Relaxed surfaces of KSc3Te4 (P-3m1)

Miller indices refer to the conventional cell with roughly a = 4.2 Å, c = 15.0 Å. A slab's termination, or an adsorbate's site, needn't be the most stable one. Unless it was free, the lattice is the bulk crystal's, which may come from another functional.

A (0001) slab (2 K, 6 Sc and 8 Te atoms), relaxed in r2SCAN+rVV10:
16
Lattice="4.2286 0 0 0 7.3242 0 0 0 30.4501" pbc="T T F"
K 0 7.276 7.964
Te 0 2.453 10.217
Te 2.114 6.088 10.271
Sc 0 0.035 11.847
Sc 2.114 3.62 11.79
Te 0 4.879 13.54
Te 2.114 1.223 13.575
Sc 2.114 3.678 15.223
Sc 0 7.308 15.227
Te 0 2.439 16.875
Te 2.114 6.107 16.91
Sc 2.114 3.627 18.603
Sc 0 0.042 18.66
Te 2.114 1.209 20.233
Te 0 4.898 20.179
K 2.114 3.711 22.486

A (0001) slab with Sc3Te4 beyond the crystal's formula (1 K, 6 Sc and 8 Te atoms), relaxed in r2SCAN+rVV10:
15
Lattice="4.2286 0 0 -2.1143 3.6621 0 0 0 40.4012" pbc="T T F"
Te 0 2.441 7.749
Sc 0 0 9.2
Te 2.114 1.221 11.073
Sc 0 0 12.761
Te 0 2.441 14.423
Sc 0 0 16.131
Te 2.114 1.221 17.732
K 0 0 20.201
Te 0 2.441 22.669
Sc 0 0 24.27
Te 2.114 1.221 25.978
Sc 0 0 27.64
Te 0 2.441 29.329
Sc 0 0 31.202
Te 2.114 1.221 32.653

A (0001) slab with ScTe2 beyond the crystal's formula (1 K, 4 Sc and 6 Te atoms), relaxed in r2SCAN+rVV10:
11
Lattice="4.2286 0 0 -2.1143 3.6621 0 0 0 33.777" pbc="T T F"
Te 2.114 1.221 7.733
Sc 0 0 9.181
Te 0 2.441 11.068
Sc 0 0 12.809
Te 2.114 1.221 14.416
K 0 0 16.889
Te 0 2.441 19.361
Sc 0 0 20.968
Te 2.114 1.221 22.709
Sc 0 0 24.596
Te 0 2.441 26.044

A (0001) slab with K beyond the crystal's formula (2 K, 3 Sc and 4 Te atoms), relaxed in r2SCAN+rVV10:
9
Lattice="4.2286 0 0 -2.1143 3.6621 0 0 0 30.4501" pbc="T T F"
K 0 0 7.794
Te 0 2.441 10.235
Sc 0 0 11.848
Te 2.114 1.221 13.559
Sc 0 0 15.225
Te 0 2.441 16.891
Sc 0 0 18.602
Te 2.114 1.221 20.216
K 0 0 22.656
